Relaxed structures: R-3m RbErO2(0001) on R-3m Sr2NI(0001)

8 cells of RbErO2(0001) on 6 of Sr2NI(0001), with [1-210] along [1-100]; the film is strained by +1.2% and +1.2% in the plane and −0.8% along its normal. The learned potential PET-MAD placed the film on the substrate, for up to three pairs of terminations. DFT then relaxed up to 6 Å on each side of the interface, with the rest of the substrate held and the rest of the film rigid, and the same atoms of each slab alone.

The interface (24 Er, 18 I, 18 N, 48 O, 24 Rb and 36 Sr atoms), relaxed in r2SCAN+rVV10:
168
Lattice="-6.0041 -3.4665 0 6.0041 -10.3994 0 0 0 60.48" pbc="T T F"
I 3.969 -9.261 7.785
I 1.967 -5.795 7.785
I -0.034 -2.328 7.785
Sr 3.943 -6.967 10.144
Sr 1.942 -3.501 10.144
Sr -0.059 -0.034 10.144
Sr 2.045 -10.375 10.215
Sr 0.043 -6.909 10.215
Sr -1.958 -3.442 10.215
N 3.982 -11.563 11.527
N 0.017 -11.544 11.484
N -1.984 -8.078 11.484
N 1.981 -8.097 11.527
N -3.986 -4.611 11.484
N -0.02 -4.63 11.527
Sr -0.013 -9.253 12.798
Sr 4.016 -9.237 12.824
Sr -2.015 -5.787 12.798
Sr 2.015 -5.77 12.824
Sr -4.016 -2.32 12.798
Sr 0.013 -2.304 12.824
I 2.001 -10.399 15.338
I 0 -6.933 15.338
I 4.003 -6.933 15.338
I -2.001 -3.466 15.338
I 2.001 -3.466 15.338
I 0 0 15.338
Sr 0 -11.555 17.879
Sr -2.001 -8.088 17.879
Sr 2.001 -8.088 17.879
Sr -4.003 -4.622 17.879
Sr 0 -4.622 17.879
Sr -2.001 -1.156 17.879
N 0 -9.244 19.194
N 4.003 -9.244 19.194
N -2.001 -5.777 19.194
N 2.001 -5.777 19.194
N -4.003 -2.311 19.194
N 0 -2.311 19.194
Sr 2.001 -10.399 20.508
Sr 0 -6.933 20.508
Sr 4.003 -6.933 20.508
Sr -2.001 -3.466 20.508
Sr 2.001 -3.466 20.508
Sr 0 0 20.508
I 0 -11.555 23.05
I -2.001 -8.088 23.05
I 2.001 -8.088 23.05
I -4.003 -4.622 23.05
I 0 -4.622 23.05
I -2.001 -1.156 23.05
Sr 3.992 -9.253 25.571
Sr 0.006 -9.229 25.593
Sr -1.981 -5.781 25.603
Sr 1.991 -5.782 25.579
Sr -3.979 -2.306 25.583
Sr -0.004 -2.324 25.572
N -1.993 -10.388 26.881
N 2.002 -10.407 26.899
N -3.989 -6.937 26.89
N -0.015 -6.944 26.909
N -5.985 -3.464 26.865
N -1.999 -3.47 26.908
Sr -0.015 -11.573 28.151
Sr -2.049 -8.119 28.208
Sr 2.039 -8.067 28.23
Sr -4.028 -4.639 28.169
Sr -1.942 -1.141 28.232
Sr 0.039 -4.601 28.254
I 4.088 -9.205 30.582
I 1.951 -5.824 30.693
I 0.108 -2.263 30.661
Rb 5.549 -10.332 33.851
Rb 2.559 -8.534 33.86
Rb -0.421 -6.803 33.852
Rb -3.48 -5.145 33.852
O 4.585 -8.526 35.686
O 1.581 -6.786 35.69
O -1.42 -5.064 35.68
O -4.42 -3.336 35.681
O 1.649 -10.148 35.788
O -1.351 -8.411 35.784
O 1.645 -3.218 35.796
O -1.354 -1.486 35.797
Er 0.629 -11.916 36.742
Er 3.633 -6.713 36.748
Er -2.375 -3.251 36.743
Er 0.628 -4.981 36.755
Er 3.615 -10.208 36.88
Er 0.614 -8.474 36.88
Er -2.387 -6.742 36.881
Er 0.612 -1.542 36.887
O 2.6 -11.965 37.916
O -0.399 -10.23 37.916
O 2.604 -5.03 37.92
O -0.402 -3.299 37.922
O 5.638 -10.172 37.972
O 2.635 -8.438 37.971
O -0.368 -6.707 37.975
O -3.368 -4.974 37.974
Rb 1.62 -10.2 40.028
Rb -1.382 -8.467 40.028
Rb 4.622 -8.467 40.028
Rb 1.62 -6.734 40.028
Rb -1.382 -5 40.028
Rb -4.384 -3.267 40.028
Rb 1.62 -3.267 40.028
Rb -1.382 -1.534 40.028
O 0.62 -11.933 42.123
O 3.622 -10.2 42.123
O 0.62 -8.466 42.123
O -2.382 -6.733 42.123
O 3.622 -6.733 42.123
O 0.62 -5 42.123
O -2.382 -3.267 42.123
O 0.62 -1.534 42.123
Er 2.621 -11.933 43.237
Er -0.381 -10.2 43.237
Er 5.623 -10.2 43.237
Er 2.621 -8.467 43.237
Er -0.381 -6.734 43.237
Er -3.383 -5 43.237
Er 2.621 -5 43.237
Er -0.381 -3.267 43.237
O 1.621 -10.2 44.351
O -1.381 -8.467 44.351
O 4.623 -8.467 44.351
O 1.621 -6.734 44.351
O -1.381 -5.001 44.351
O -4.383 -3.267 44.351
O 1.621 -3.267 44.351
O -1.381 -1.534 44.351
Rb 0.619 -11.933 46.446
Rb 3.622 -10.2 46.446
Rb 0.619 -8.467 46.446
Rb -2.382 -6.734 46.446
Rb 3.621 -6.734 46.446
Rb 0.62 -5 46.446
Rb -2.382 -3.267 46.446
Rb 0.62 -1.534 46.446
O 2.643 -11.896 48.546
O -0.359 -10.163 48.546
O 5.61 -10.223 48.494
O 2.608 -8.49 48.494
O -0.394 -6.757 48.494
O -3.396 -5.024 48.494
O 2.643 -4.963 48.546
O -0.359 -3.23 48.546
Er 4.63 -8.454 49.614
Er 1.628 -6.72 49.614
Er -1.374 -4.987 49.614
Er -4.376 -3.254 49.614
Er 1.616 -10.21 49.76
Er -1.386 -8.476 49.76
Er 1.616 -3.277 49.76
Er -1.387 -1.544 49.76
O 0.595 -11.976 50.746
O 3.597 -6.777 50.746
O 0.595 -5.044 50.746
O -2.407 -3.31 50.746
O 3.661 -10.134 50.854
O 0.659 -8.401 50.854
O -2.343 -6.668 50.854
O 0.659 -1.468 50.854
Rb 5.7 -10.075 52.69
Rb 2.698 -8.342 52.69
Rb -0.304 -6.609 52.69
Rb -3.306 -4.876 52.69

The strained slab of R-3m RbErO2(0001) alone (24 Er, 48 O and 24 Rb atoms), relaxed in r2SCAN+rVV10:
96
Lattice="-6.0041 -3.4665 0 6.0041 -10.3994 0 0 0 32" pbc="T T F"
Rb 5.567 -10.31 6.659
Rb 2.565 -8.577 6.659
Rb -0.437 -6.843 6.659
Rb -3.439 -5.11 6.659
O 4.594 -8.528 8.421
O 1.592 -6.795 8.421
O -1.41 -5.062 8.421
O -4.412 -3.329 8.421
O 1.659 -10.147 8.535
O -1.343 -8.413 8.535
O 1.659 -3.214 8.535
O -1.343 -1.48 8.535
Er 0.64 -11.91 9.51
Er 3.643 -6.71 9.51
Er 0.64 -4.977 9.51
Er -2.362 -3.244 9.51
Er 3.625 -10.207 9.648
Er 0.623 -8.474 9.648
Er -2.379 -6.74 9.648
Er 0.623 -1.541 9.648
O 2.611 -11.962 10.669
O -0.391 -10.229 10.669
O 5.649 -10.167 10.723
O 2.647 -8.434 10.723
O -0.355 -6.7 10.723
O -3.357 -4.967 10.723
O 2.611 -5.029 10.669
O -0.391 -3.296 10.669
Rb 1.631 -10.194 12.792
Rb -1.371 -8.461 12.792
Rb 4.633 -8.461 12.792
Rb 1.631 -6.728 12.792
Rb -1.371 -4.995 12.792
Rb -4.374 -3.262 12.792
Rb 1.631 -3.262 12.792
Rb -1.372 -1.528 12.792
O 0.63 -11.927 14.887
O 3.632 -10.194 14.887
O 0.63 -8.461 14.887
O -2.372 -6.728 14.887
O 3.632 -6.728 14.887
O 0.63 -4.994 14.887
O -2.372 -3.261 14.887
O 0.63 -1.528 14.887
Er 2.632 -11.928 16.001
Er -0.37 -10.194 16.001
Er 5.634 -10.194 16.001
Er 2.632 -8.461 16.001
Er -0.37 -6.728 16.001
Er -3.373 -4.995 16.001
Er 2.632 -4.995 16.001
Er -0.37 -3.261 16.001
O 1.631 -10.195 17.115
O -1.371 -8.461 17.115
O 4.633 -8.461 17.115
O 1.631 -6.728 17.115
O -1.371 -4.995 17.115
O -4.373 -3.262 17.115
O 1.631 -3.262 17.115
O -1.371 -1.529 17.115
Rb 0.63 -11.928 19.21
Rb 3.632 -10.194 19.21
Rb 0.63 -8.461 19.21
Rb -2.372 -6.728 19.21
Rb 3.632 -6.728 19.21
Rb 0.63 -4.995 19.21
Rb -2.372 -3.262 19.21
Rb 0.63 -1.528 19.21
O 2.654 -11.891 21.31
O -0.348 -10.158 21.31
O 5.621 -10.218 21.258
O 2.619 -8.485 21.258
O -0.383 -6.751 21.258
O -3.385 -5.018 21.258
O 2.654 -4.958 21.31
O -0.348 -3.225 21.31
Er 4.641 -8.448 22.378
Er 1.639 -6.715 22.378
Er -1.363 -4.981 22.378
Er -4.365 -3.248 22.378
Er 1.626 -10.204 22.524
Er -1.376 -8.471 22.524
Er 1.626 -3.271 22.524
Er -1.376 -1.538 22.524
O 0.605 -11.971 23.509
O 3.607 -6.771 23.509
O 0.605 -5.038 23.509
O -2.397 -3.305 23.509
O 3.671 -10.129 23.618
O 0.669 -8.396 23.618
O -2.333 -6.662 23.618
O 0.669 -1.463 23.618
Rb 5.711 -10.07 25.453
Rb 2.709 -8.336 25.453
Rb -0.293 -6.603 25.453
Rb -3.296 -4.87 25.453
